Relaxed surfaces of LuMgAlO4 (Pnma)

Miller indices refer to the conventional cell with roughly a = 8.9 Å, b = 2.9 Å, c = 10.3 Å. A slab's termination, or an adsorbate's site, needn't be the most stable one. Unless it was free, the lattice is the bulk crystal's, which may come from another functional.

A (101) slab (8 Al, 8 Lu, 8 Mg and 32 O atoms), relaxed in r2SCAN:
56
Lattice="2.9673 0 0 0 13.752 0 0 0 29.1148" pbc="T T F"
O 2.225 11.809 7.76
O 2.225 8.545 7.965
Al 0.742 13.008 8.289
Lu 0.742 10.108 8.472
O 2.225 0.504 8.554
Al 2.225 7.255 9.11
O 2.225 5.52 9.204
Mg 0.742 4.303 9.737
O 0.742 12.674 10.018
O 2.225 10.122 10.109
O 0.742 7.526 10.238
Lu 0.742 1.146 10.325
O 2.225 2.791 10.271
Mg 2.225 11.979 11.071
Mg 0.742 9.389 11.385
O 0.742 4.863 11.689
Lu 2.225 6.441 11.831
O 2.225 0.172 12.096
Mg 2.225 3.465 12.308
O 0.742 11.156 12.361
O 2.225 8.646 12.488
O 0.742 2.309 12.925
Al 0.742 0.518 13.306
O 0.742 6.795 13.537
Lu 2.225 11.02 13.926
Al 2.225 8.141 14.196
O 2.225 4.463 14.376
O 0.742 12.744 14.42
O 2.225 1.008 14.695
O 0.742 9.29 14.739
Al 0.742 5.612 14.918
Lu 0.742 2.732 15.188
O 2.225 6.957 15.578
Al 2.225 13.234 15.809
O 2.225 11.443 16.19
O 0.742 5.106 16.627
O 2.225 2.596 16.754
Mg 0.742 10.287 16.807
O 0.742 13.58 17.019
Lu 0.742 7.311 17.284
O 2.225 8.889 17.425
Mg 2.225 4.363 17.73
Mg 0.742 1.773 18.044
O 0.742 10.961 18.844
Lu 2.225 12.606 18.79
O 2.225 6.226 18.877
O 0.742 3.63 19.006
O 2.225 1.078 19.097
Mg 2.225 9.449 19.378
O 0.742 8.232 19.91
Al 0.742 6.497 20.005
Lu 2.225 3.644 20.642
O 0.742 13.248 20.561
Al 2.225 0.744 20.826
O 0.742 5.207 21.15
O 0.742 1.943 21.355

A (111) slab (16 Al, 16 Lu, 16 Mg and 64 O atoms), relaxed in r2SCAN with the first 42 atoms held:
112
Lattice="9.5686 0 0 0.9202 10.6922 0 0 0 26.003" pbc="T T F"
O 7.543 4.084 11.007
Al 5.461 7.087 11.124
Lu 3.203 4.185 11.184
Lu 3.882 9.512 11.254
O 9.11 9.335 11.355
O 5.119 2.888 11.478
Mg 1.891 6.898 11.483
Mg 9.518 4.539 11.799
O 6.29 8.549 11.804
O 2.299 2.102 11.927
Lu 7.527 1.924 12.028
Lu 8.206 7.252 12.098
Al 5.948 4.349 12.158
O 3.866 7.353 12.275
Mg 4.274 1.307 12.377
O 1.902 10.189 12.387
O 1.78 5.062 12.561
O 6.226 6.092 12.729
O 6.104 0.468 12.767
Al 0.703 1.287 12.782
O 9.443 2.892 12.941
O 1.046 7.801 13.062
Al 9.786 9.405 13.221
O 4.385 10.224 13.236
O 4.263 4.6 13.274
O 8.709 5.63 13.442
O 8.587 0.503 13.616
Mg 6.215 9.385 13.626
O 6.623 3.339 13.728
Al 4.541 6.343 13.845
Lu 2.282 3.441 13.905
Lu 2.962 8.768 13.975
O 8.19 8.59 14.076
O 4.198 2.144 14.199
Mg 0.971 6.153 14.204
Mg 8.598 3.794 14.52
O 5.37 7.804 14.525
O 1.378 1.358 14.648
Lu 6.607 1.18 14.749
Lu 7.286 6.507 14.819
Al 5.027 3.605 14.879
O 2.946 6.609 14.996
O 3.056 9.602 7.548
O 5.162 6.496 7.633
O 5.352 0.958 7.8
O 0.988 7.031 8
Al 0.979 0.014 8.208
O 0.728 1.756 8.221
Mg 7.006 0.086 8.285
Lu 4.29 4.772 8.42
O 7.064 9.001 8.4
Lu 4.929 10.305 8.435
O 8.54 4.739 8.577
Al 6.06 7.576 8.6
Mg 2.761 7.719 8.606
O 6.08 3.746 8.691
O 9.864 10.105 8.746
Mg 0.804 5.332 9.063
Lu 8.657 2.716 9.18
Lu 9.277 7.977 9.17
O 3.305 2.859 9.357
Mg 5.25 2.099 9.548
Al 7.062 4.969 9.518
O 2.728 5.732 9.641
O 4.715 8.16 9.66
O 1.885 0.218 9.815
O 7.051 6.78 9.881
O 7.045 1.191 9.976
Al 1.766 2.059 9.962
O 0.851 3.618 10.179
O 1.9 8.55 10.269
O 4.442 0.204 10.476
O 5.137 5.34 10.591
O 9.608 6.406 10.72
Al 1.063 10.151 10.654
O 9.431 1.239 10.998
Mg 7.16 10.172 11.016
Mg 3.329 0.52 14.987
O 1.058 9.454 15.005
Al 9.426 0.542 15.349
O 0.88 4.287 15.283
O 5.351 5.352 15.412
O 6.046 10.488 15.527
O 8.588 2.143 15.734
O 9.637 7.075 15.824
Al 8.723 8.633 16.041
O 3.444 9.501 16.027
O 3.437 3.912 16.122
O 8.604 10.474 16.188
O 5.774 2.532 16.343
O 7.761 4.961 16.362
Al 3.427 5.723 16.485
Mg 5.238 8.593 16.455
O 7.183 7.833 16.646
Lu 1.212 2.715 16.833
Lu 1.831 7.976 16.823
Mg 9.685 5.36 16.941
O 0.625 0.587 17.257
O 4.409 6.946 17.312
Mg 7.727 2.973 17.397
Al 4.428 3.116 17.403
O 1.948 5.953 17.426
Lu 5.559 0.387 17.568
O 3.425 1.691 17.603
Lu 6.199 5.92 17.583
Mg 3.482 10.606 17.718
O 9.761 8.936 17.782
Al 9.51 10.678 17.795
O 9.5 3.662 18.003
O 5.137 9.734 18.203
O 5.327 4.196 18.37
O 7.433 1.091 18.455

A (110) slab (16 Al, 16 Lu, 16 Mg and 64 O atoms), relaxed in r2SCAN with the first 44 atoms held:
112
Lattice="9.5686 0 0 0 10.3134 0 0 0 27.2348" pbc="T T F"
Lu 1.362 3.557 11.466
Lu 6.366 6.756 11.537
O 2.026 6.901 11.682
O 2.544 9.924 11.851
O 7.667 0.648 11.962
Mg 7.678 4.061 11.965
O 3.278 2.383 12.091
Al 7.945 9.129 12.053
O 8.774 7.54 12.323
Al 4.107 3.973 12.361
Mg 4.375 9.217 12.448
O 4.385 5.804 12.452
O 9.508 4.767 12.562
O 0.458 1.744 12.732
Lu 5.686 1.599 12.876
Lu 1.122 8.714 12.948
O 6.35 8.569 13.093
O 6.869 5.546 13.262
Mg 2.433 1.096 13.376
O 2.423 4.509 13.372
O 7.602 2.773 13.501
Al 2.701 6.341 13.463
O 3.53 7.93 13.733
Al 8.432 1.184 13.772
Mg 8.699 6.253 13.859
O 8.71 9.666 13.862
O 4.264 0.39 13.973
O 4.782 3.413 14.142
Lu 0.442 3.557 14.287
Lu 5.446 6.756 14.358
O 1.105 6.901 14.503
O 1.624 9.924 14.672
O 6.747 0.648 14.783
Mg 6.758 4.061 14.786
O 2.358 2.383 14.912
Al 7.025 9.129 14.874
O 7.854 7.54 15.144
Al 3.187 3.973 15.182
O 3.465 5.804 15.273
Mg 3.454 9.217 15.269
O 8.588 4.767 15.383
O 9.107 1.744 15.553
Lu 4.766 1.599 15.697
Lu 0.201 8.714 15.769
O 3.133 5.102 7.499
O 8.772 5.542 7.679
O 5.403 7.578 7.845
Mg 1 6.206 8.245
Al 4.137 6.396 8.155
Lu 7.267 6.601 8.533
Lu 2.491 3.478 8.674
O 6.7 3.529 8.853
O 0.123 7.94 8.931
O 3.446 9.971 9.045
Mg 8.558 4.132 9.126
O 8.391 0.547 9.15
O 4.271 2.557 9.176
O 2.78 6.976 9.152
Mg 5.108 9.025 9.426
Al 8.699 9.218 9.534
O 5.183 5.725 9.566
Al 5.226 3.944 9.737
O 0.873 4.741 9.657
Lu 6.761 1.658 9.896
O 1.427 1.853 10.042
Lu 2.108 8.847 9.975
O 7.203 8.499 10.197
Mg 3.428 1.137 10.448
O 7.819 5.645 10.416
O 3.283 4.505 10.628
O 8.566 2.794 10.652
Al 3.527 6.346 10.774
Al 9.445 1.23 10.9
O 4.502 7.892 10.916
O 5.256 0.457 11.027
O 0.045 9.651 11.048
Mg 0.083 6.204 11.1
O 5.715 3.471 11.447
O 5.417 8.628 15.788
Mg 1.48 1.047 16.135
O 1.519 4.494 16.187
O 5.877 5.614 16.208
O 6.63 2.735 16.319
Al 1.687 6.387 16.335
Al 7.605 1.19 16.461
O 2.566 7.951 16.583
O 7.849 9.661 16.607
O 3.314 0.488 16.819
Mg 7.704 6.294 16.786
O 3.929 3.343 17.037
O 0.137 7.01 17.193
Lu 9.025 3.69 17.259
Lu 4.371 6.814 17.339
Al 5.906 9.101 17.498
O 0.691 9.898 17.578
O 5.949 0.568 17.669
Al 2.433 4.061 17.701
Mg 6.024 3.869 17.809
O 8.352 1.819 18.083
O 2.741 5.703 18.085
O 6.861 7.714 18.059
Mg 2.575 9.289 18.108
O 7.687 4.814 18.19
O 1.441 2.783 18.304
O 4.432 8.686 18.381
Lu 8.641 8.635 18.561
Lu 3.866 1.444 18.702
Mg 0.564 1.05 18.989
Al 6.995 1.24 19.08
O 5.73 2.422 19.39
O 2.36 0.385 19.556
O 8 10.258 19.736

A (100) slab (8 Al, 8 Lu, 8 Mg and 32 O atoms), relaxed in r2SCAN:
56
Lattice="2.9673 0 0 0 10.3134 0 0 0 33.2029" pbc="T T F"
Lu 0.742 1.702 8.002
O 2.225 3.316 8.128
O 2.225 0.198 8.223
O 0.742 5.761 9.083
Mg 0.742 9.122 9.057
Al 0.742 4.021 9.35
O 2.225 8.04 9.592
O 0.742 2.231 10.048
Al 2.225 6.326 10.026
O 2.225 4.368 10.607
Mg 2.225 1.046 10.778
O 0.742 9.979 10.896
O 0.742 6.904 11.534
Lu 2.225 8.583 11.875
Lu 0.742 3.619 12.26
O 2.225 1.804 12.647
O 2.225 4.805 13.228
O 0.742 9.692 13.525
Mg 0.742 6.295 13.551
Al 0.742 1.204 13.869
O 2.225 7.552 13.997
O 0.742 2.825 14.692
Al 2.225 9.174 14.784
O 2.225 0.697 15.109
Mg 2.225 4.109 15.155
O 0.742 5.586 15.49
O 0.742 8.619 16.018
Lu 2.225 6.821 16.457
Lu 0.742 1.664 16.746
O 2.225 3.462 17.185
O 2.225 0.43 17.713
Mg 0.742 9.265 18.047
O 0.742 5.854 18.094
Al 0.742 4.017 18.419
O 2.225 7.982 18.51
O 0.742 2.396 19.206
Al 2.225 6.361 19.334
Mg 2.225 1.138 19.652
O 2.225 4.535 19.678
O 0.742 9.962 19.975
O 0.742 6.961 20.556
Lu 2.225 8.775 20.943
Lu 0.742 3.426 21.328
O 2.225 1.747 21.669
O 2.225 4.822 22.307
Mg 0.742 6.203 22.425
O 0.742 9.525 22.596
Al 0.742 1.169 23.177
O 2.225 7.388 23.155
O 0.742 2.883 23.611
Al 2.225 9.177 23.853
O 2.225 0.604 24.12
Mg 2.225 3.965 24.146
O 0.742 5.355 24.98
O 0.742 8.473 25.075
Lu 2.225 6.858 25.201

A (001) slab (4 Al, 4 Lu, 4 Mg and 16 O atoms), relaxed in r2SCAN with the first 12 atoms held:
28
Lattice="2.9673 0 0 0 9.0969 0 0 0 24.7738" pbc="T T F"
O 2.225 7.405 10.643
Lu 0.742 2.39 10.787
Al 0.742 8.599 11.203
Mg 2.225 5.327 11.291
O 2.225 0.79 11.739
O 2.225 3.402 11.997
O 0.742 5.695 12.777
O 0.742 8.307 13.035
Mg 0.742 3.769 13.483
Al 2.225 0.498 13.571
Lu 2.225 6.707 13.986
O 0.742 1.692 14.131
O 1.565 4.95 7.68
O 2.472 7.996 7.716
Al 0.061 4.225 8.407
Mg 2.33 0.679 8.49
Lu 1.005 6.979 8.691
O 2.456 2.622 8.918
O 0.837 0.375 9.636
O 0.607 4.898 9.979
O 2.091 4.199 14.795
O 2.321 8.721 15.138
O 0.972 6.475 15.856
Lu 2.489 2.118 16.083
Mg 0.846 8.418 16.284
Al 1.545 4.871 16.367
O 0.988 1.101 17.058
O 0.081 4.147 17.094

A (101) slab (12 Al, 12 Lu, 12 Mg and 48 O atoms), relaxed in r2SCAN with the first 36 atoms held:
84
Lattice="2.9673 0 0 0 13.752 0 0 0 35.937" pbc="T T F"
Lu 2.225 10.972 13.823
Al 2.225 8.093 14.147
O 2.225 4.449 14.442
O 0.742 12.744 14.393
O 2.225 1.009 14.722
O 0.742 9.303 14.673
Al 0.742 5.659 14.967
Lu 0.742 2.78 15.291
O 2.225 6.913 15.579
Al 2.225 13.193 15.714
O 2.225 11.425 16.111
O 0.742 5.044 16.673
Mg 0.742 10.191 16.659
O 2.225 2.543 16.851
O 0.742 13.563 16.98
Lu 0.742 7.257 17.408
O 2.225 8.834 17.367
Mg 2.225 4.346 17.828
Mg 0.742 1.672 18.109
Lu 2.225 12.512 18.529
O 0.742 10.935 18.57
O 2.225 6.206 18.957
O 0.742 3.475 19.086
O 2.225 0.974 19.264
Mg 2.225 9.578 19.278
O 0.742 8.345 19.826
Al 0.742 6.576 20.223
O 0.742 12.857 20.358
Lu 2.225 3.237 20.646
Al 2.225 0.359 20.97
O 0.742 5.009 21.215
O 2.225 10.466 21.264
O 0.742 1.569 21.495
O 2.225 7.026 21.544
Al 0.742 11.676 21.79
Lu 0.742 8.798 22.114
O 2.225 11.831 7.731
O 2.225 8.547 7.925
Al 0.742 13.045 8.266
Lu 0.742 10.126 8.42
O 2.225 0.528 8.534
Al 2.225 7.265 9.08
O 2.225 5.529 9.23
Mg 0.742 4.294 9.757
O 0.742 12.699 9.992
O 2.225 10.131 10.057
O 0.742 7.54 10.204
Lu 0.742 1.16 10.342
O 2.225 2.803 10.289
Mg 2.225 11.995 11.022
Mg 0.742 9.383 11.322
O 0.742 4.874 11.701
Lu 2.225 6.439 11.789
O 2.225 0.208 12.09
O 0.742 11.156 12.287
Mg 2.225 3.48 12.376
O 2.225 8.65 12.446
O 0.742 2.341 12.976
Al 0.742 0.563 13.331
O 0.742 6.805 13.527
O 2.225 12.965 22.41
Al 2.225 5.455 22.607
O 2.225 3.676 22.961
O 0.742 11.119 23.491
Mg 0.742 2.537 23.561
O 2.225 8.613 23.65
O 0.742 5.81 23.847
Lu 0.742 13.331 24.148
O 2.225 1.143 24.236
Mg 2.225 10.387 24.615
Mg 0.742 7.775 24.915
O 0.742 3.214 25.648
Lu 2.225 4.857 25.595
O 2.225 12.229 25.733
O 2.225 7.071 25.945
O 0.742 9.639 25.88
Mg 2.225 1.724 26.18
O 0.742 0.488 26.707
Al 0.742 12.505 26.857
O 0.742 5.49 27.403
Lu 2.225 9.644 27.517
Al 2.225 6.725 27.671
O 0.742 11.222 28.012
O 0.742 7.938 28.206
